Relaxed surfaces of NdAsSe (Pnma)

Miller indices refer to the conventional cell with roughly a = 17.6 Å, b = 4.0 Å, c = 4.1 Å. A slab's termination, or an adsorbate's site, needn't be the most stable one. Unless it was free, the lattice is the bulk crystal's, which may come from another functional.

A (211) slab (16 As, 16 Nd and 16 Se atoms), relaxed in r2SCAN+rVV10 with the first 24 atoms held:
48
Lattice="5.6832 0 0 -0.1196 18.8052 0 0 0 24.9638" pbc="T T F"
Nd 4.315 0.692 10.468
Nd 1.548 10.055 10.594
Se 1.481 1.503 10.733
Se 4.382 10.87 10.844
As 5.627 7.255 10.977
As 5.567 16.747 11.006
As 3.077 7.258 11.278
As 3.018 16.571 11.25
Se 4.322 3.643 11.411
Se 1.54 13.01 11.523
Nd 1.473 4.458 11.662
Nd 4.39 13.821 11.787
Nd 1.413 18.639 13.176
Nd 4.449 9.197 13.302
Se 4.382 0.645 13.441
Se 1.6 10.012 13.553
As 2.845 6.397 13.686
As 2.785 15.889 13.714
As 0.296 6.4 13.986
As 0.236 15.713 13.958
Se 1.54 2.785 14.119
Se 4.442 12.152 14.231
Nd 4.374 3.6 14.37
Nd 1.608 12.962 14.496
Se 4.326 2.226 7.774
Se 1.534 11.61 7.852
Nd 1.487 1.557 7.978
Nd 4.376 10.921 8.085
Se 1.483 4.441 8.616
As 0.187 17.367 8.638
As 0.267 8.038 8.663
Se 4.359 13.788 8.738
As 2.765 7.981 8.805
As 2.654 17.365 8.785
Nd 4.321 5.201 8.97
Nd 1.513 14.531 9.052
Nd 4.29 17.929 15.912
Nd 1.601 8.454 15.994
As 3.158 5.674 16.159
As 3.148 15.095 16.179
Se 1.444 18.672 16.226
As -0.028 5.617 16.301
Se 4.439 9.214 16.348
As -0.067 15.093 16.325
Nd 1.547 2.734 16.879
Nd 4.435 12.098 16.986
Se 4.389 2.045 17.112
Se 1.596 11.429 17.19

A (100) slab (4 As, 4 Nd and 4 Se atoms), relaxed in r2SCAN+rVV10:
12
Lattice="3.9761 0 0 0 4.0607 0 0 0 31.2012" pbc="T T F"
Se 0.994 3.112 7.67
Nd 2.982 1.088 8.619
As 2.982 3.258 11.071
As 0.994 0.817 11.164
Nd 0.994 2.963 13.626
Se 2.982 0.943 14.479
Se 0.994 2.974 16.723
Nd 2.982 0.933 17.575
As 2.982 2.847 20.038
As 0.994 1.228 20.13
Nd 0.994 3.118 22.582
Se 2.982 1.082 23.531

A (111) slab (16 As, 16 Nd and 16 Se atoms), relaxed in r2SCAN+rVV10 with the first 19 atoms held:
48
Lattice="5.6832 0 0 2.7818 18.15 0 0 0 26.4203" pbc="T T F"
Nd 7.231 10.873 11.157
Se 4.382 11.716 11.283
Se 7.223 13.934 11.635
Nd 4.39 14.775 11.776
As 5.627 8.162 11.954
As 3.077 8.209 12.251
Nd 4.315 1.596 12.43
Se 1.481 2.437 12.571
Se 4.322 4.655 12.922
Nd 1.473 5.498 13.048
As 2.785 17.107 13.372
As 5.919 16.97 13.64
Nd 4.449 10.428 13.963
Se 7.283 11.272 14.089
Se 4.442 13.489 14.441
Nd 7.291 14.33 14.582
As 2.845 7.717 14.76
As 5.979 7.765 15.057
Nd 1.533 1.152 15.236
As 8.338 17.806 8.118
Se 7.227 11.972 8.208
As 5.929 17.758 8.18
Nd 4.382 11.334 8.542
Se 4.382 14.256 8.777
Nd 7.221 15.026 8.938
As 5.957 8.614 9.547
Nd 1.499 2.079 9.663
Se 4.335 2.89 9.702
As 2.749 8.57 9.697
Se 1.489 5.08 10.061
Nd 4.326 5.841 10.268
As 3.051 17.465 10.536
As 5.563 17.496 10.594
Se 4.373 2.026 15.367
Se 1.533 4.173 15.674
Nd 4.376 5.069 15.814
As 3.141 16.645 16.153
As 5.604 16.654 16.21
Nd 1.601 10.071 16.73
Se 4.436 10.857 16.983
Nd 4.423 13.794 17.199
As 3.159 7.333 17.357
As 5.644 7.305 17.476
Se 7.268 13.173 17.485
Nd 4.396 0.903 17.885
Se 1.552 1.512 18.343
Nd 1.55 4.571 18.399
Se 4.39 3.844 18.709

A (111) slab (16 As, 16 Nd and 16 Se atoms), relaxed in r2SCAN+rVV10 with the first 18 atoms held:
48
Lattice="5.6832 0 0 2.7818 18.15 0 0 0 26.5652" pbc="T T F"
Se 4.382 1.993 11.183
Se 1.54 4.21 11.534
Nd 4.374 5.053 11.66
As 5.687 16.662 11.984
As 3.137 16.525 12.251
Nd 1.668 9.984 12.575
Se 4.501 10.827 12.701
Se 7.343 13.044 13.052
Nd 4.509 13.885 13.193
As 5.746 7.273 13.372
As 3.197 7.32 13.669
Nd 4.434 0.707 13.848
Se 1.6 1.548 13.989
Se 4.442 3.765 14.34
Nd 1.593 4.609 14.466
As 2.905 16.217 14.789
As 6.039 16.08 15.057
Nd 4.569 9.539 15.381
As 5.645 8.099 8.101
Se 1.563 2.253 8.15
As 3.206 8.117 8.231
Nd 4.406 1.605 8.437
Se 4.402 4.552 8.668
Nd 1.562 5.337 8.848
As 5.982 16.943 9.524
As 2.731 17.001 9.598
Nd 4.488 10.513 9.799
Se 7.329 11.268 9.858
Se 4.476 13.486 10.193
Nd 7.316 14.246 10.394
As 6.006 7.719 10.474
As 2.832 7.685 10.59
Nd 1.554 1.12 11.022
Se 1.712 10.464 15.491
Se 4.543 12.557 15.812
As 6.059 6.902 15.936
Nd 7.387 13.527 15.97
As 2.873 6.889 16.15
Nd 1.61 0.318 16.64
Se 4.451 1.123 16.881
Nd 4.438 4.001 17.094
Se 1.594 3.453 17.423
As 5.744 15.801 17.546
As 3.32 15.726 17.558
Nd 1.72 9.465 18.047
Se 4.561 9.825 18.49
Nd 4.537 13.047 18.528
Se 7.385 12.314 18.844

A (111) slab (16 As, 16 Nd and 16 Se atoms), relaxed in r2SCAN+rVV10 with the first 18 atoms held:
48
Lattice="5.6832 0 0 2.7818 18.15 0 0 0 26.5652" pbc="T T F"
Se 4.382 1.993 11.183
Se 1.54 4.21 11.534
Nd 4.374 5.053 11.66
As 5.687 16.662 11.984
As 3.137 16.525 12.251
Nd 1.668 9.984 12.575
Se 4.501 10.827 12.701
Se 7.343 13.044 13.052
Nd 4.509 13.885 13.193
As 5.746 7.273 13.372
As 3.197 7.32 13.669
Nd 4.434 0.707 13.848
Se 1.6 1.548 13.989
Se 4.442 3.765 14.34
Nd 1.593 4.609 14.466
As 2.905 16.217 14.789
As 6.039 16.08 15.057
Nd 4.569 9.539 15.381
As 5.625 8.113 8.096
Se 1.562 2.266 8.15
As 3.214 8.13 8.206
Nd 4.403 1.59 8.433
Se 4.402 4.553 8.669
Nd 1.561 5.309 8.845
As 5.964 16.947 9.512
As 2.703 17.023 9.511
Nd 4.488 10.551 9.804
Se 7.33 11.282 9.86
Se 4.478 13.504 10.182
Nd 7.321 14.278 10.396
As 6.016 7.723 10.468
As 2.823 7.689 10.564
Nd 1.549 1.113 11.017
Se 1.714 10.464 15.489
Se 4.55 12.557 15.816
As 6.072 6.902 15.96
Nd 7.397 13.534 15.985
As 2.871 6.884 16.151
Nd 1.608 0.291 16.647
Se 4.45 1.115 16.882
Nd 4.44 3.992 17.097
Se 1.596 3.443 17.411
As 5.768 15.796 17.557
As 3.351 15.707 17.654
Nd 1.717 9.45 18.045
Se 4.558 9.807 18.485
Nd 4.543 13.038 18.54
Se 7.389 12.293 18.843

A (311) slab (16 As, 16 Nd and 16 Se atoms), relaxed in r2SCAN+rVV10 with the first 21 atoms held:
48
Lattice="5.6832 0 0 2.6622 19.8492 0 0 0 24.9785" pbc="T T F"
As 5.627 6.284 10.389
Nd 1.473 3.42 10.685
As 3.077 6.246 10.687
Se 4.382 9.883 10.75
Nd 4.195 18.482 11.555
Se 7.223 11.911 11.714
As 5.567 15.683 11.712
As 3.018 15.476 11.93
Se 7.044 19.248 11.927
Nd 4.39 12.678 12.087
Se 1.54 1.427 12.891
As 2.845 5.064 12.954
Nd 4.449 7.89 12.957
Nd 4.374 2.2 13.251
As 5.979 5.026 13.253
Se 1.6 8.664 13.316
Nd 7.096 17.262 14.12
Se 4.442 10.691 14.28
As 2.785 14.463 14.277
As 5.919 14.256 14.496
Se 4.263 18.028 14.493
Se 1.48 3.87 7.764
Se 1.523 11.043 7.876
Nd 4.364 10.315 8.022
Nd 4.307 4.696 8.2
As 5.956 7.446 8.229
As 2.758 7.386 8.359
Se 4.355 13.061 9.066
Se 1.527 0.421 9.203
Nd 7.04 19.566 9.19
As 5.871 16.587 9.44
Nd 7.194 13.737 9.468
As 2.656 16.572 9.603
Se 4.332 2.592 10.224
Nd 1.535 9.154 10.413
Nd 1.581 11.466 14.651
As 3.158 4.018 15.302
As 5.659 3.948 15.444
Nd 1.594 6.794 15.522
Se 4.396 0.35 15.576
Nd 1.552 1.066 15.613
Se 4.43 7.478 15.972
As 3.141 13.26 16.608
Nd 4.29 16.007 16.624
As 5.625 13.26 16.74
Nd 4.419 10.233 16.997
Se 1.581 9.557 17.112
Se 7.145 16.84 17.056

A (011) slab (16 As, 16 Nd and 16 Se atoms), relaxed in r2SCAN+rVV10 with the first 16 atoms held:
48
Lattice="5.6832 0 0 0 17.9263 0 0 0 26.767" pbc="T T F"
As 0.003 0.047 11.82
As 2.845 8.916 11.82
As 0.296 9.01 12.106
As 3.137 17.88 12.106
Nd 1.533 2.506 13.318
Se 4.382 3.359 13.325
Se 1.54 5.604 13.325
Nd 4.374 6.457 13.318
Nd 1.668 11.47 13.449
Se 4.501 12.322 13.442
Se 1.66 14.567 13.442
Nd 4.509 15.42 13.449
As 2.905 0.047 14.661
As 0.063 8.916 14.661
As 3.197 9.01 14.947
As 0.355 17.88 14.947
Se 4.447 12.261 7.625
Se 1.605 14.629 7.625
Nd 1.604 11.602 8.03
Nd 4.445 15.287 8.03
As 3.172 9.013 9.372
As 0.33 17.876 9.372
As 5.67 8.999 9.519
As 2.828 17.89 9.519
Se 1.54 3.369 10.408
Se 4.382 5.594 10.408
Nd 4.377 2.588 10.526
Nd 1.535 6.375 10.526
Nd 4.45 11.47 10.658
Se 1.611 12.371 10.667
Se 4.452 14.519 10.667
Nd 1.608 15.419 10.658
Nd 4.434 2.507 16.109
Se 1.59 3.408 16.1
Se 4.431 5.555 16.1
Nd 1.592 6.456 16.109
Nd 4.506 11.551 16.241
Nd 1.665 15.338 16.241
Se 1.66 12.332 16.359
Se 4.502 14.557 16.359
As 3.213 0.036 17.248
As 0.372 8.927 17.248
As 0.028 0.05 17.395
As 2.87 8.913 17.395
Nd 1.597 2.639 18.737
Nd 4.438 6.324 18.737
Se 4.437 3.297 19.142
Se 1.595 5.666 19.142

A (011) slab (16 As, 16 Nd and 16 Se atoms), relaxed in r2SCAN+rVV10 with the first 16 atoms held:
48
Lattice="5.6832 0 0 0 17.9263 0 0 0 27.0158" pbc="T T F"
As 0.003 0.047 11.944
As 2.845 8.916 11.944
As 0.296 9.01 12.23
As 3.137 17.88 12.23
Nd 1.533 2.506 13.442
Se 4.382 3.359 13.449
Se 1.54 5.604 13.449
Nd 4.374 6.457 13.442
Nd 1.668 11.47 13.574
Se 4.501 12.322 13.566
Se 1.66 14.567 13.566
Nd 4.509 15.42 13.574
As 2.905 0.047 14.785
As 0.063 8.916 14.785
As 3.197 9.01 15.071
As 0.355 17.88 15.071
Se 4.375 3.261 7.649
Se 1.533 5.702 7.649
Nd 1.535 2.651 8.053
Nd 4.377 6.312 8.053
As 3.158 8.985 9.487
As 0.317 17.905 9.487
As 2.777 0.02 9.624
As 5.618 8.943 9.624
Nd 4.372 2.471 10.648
Nd 1.53 6.492 10.648
Se 1.534 3.433 10.683
Se 4.375 5.53 10.683
Se 1.631 12.321 10.652
Se 4.473 14.568 10.652
Nd 4.472 11.578 10.764
Nd 1.631 15.311 10.764
Nd 4.411 2.615 16.252
Nd 1.57 6.348 16.252
Se 1.667 12.396 16.333
Se 4.508 14.493 16.333
Se 1.569 3.358 16.364
Se 4.411 5.605 16.364
Nd 4.512 11.434 16.368
Nd 1.67 15.456 16.368
As 0.424 8.983 17.391
As 3.265 17.907 17.391
As 0.042 0.022 17.528
As 2.883 8.942 17.528
Nd 1.665 11.614 18.962
Nd 4.507 15.276 18.962
Se 4.509 12.224 19.367
Se 1.667 14.665 19.367
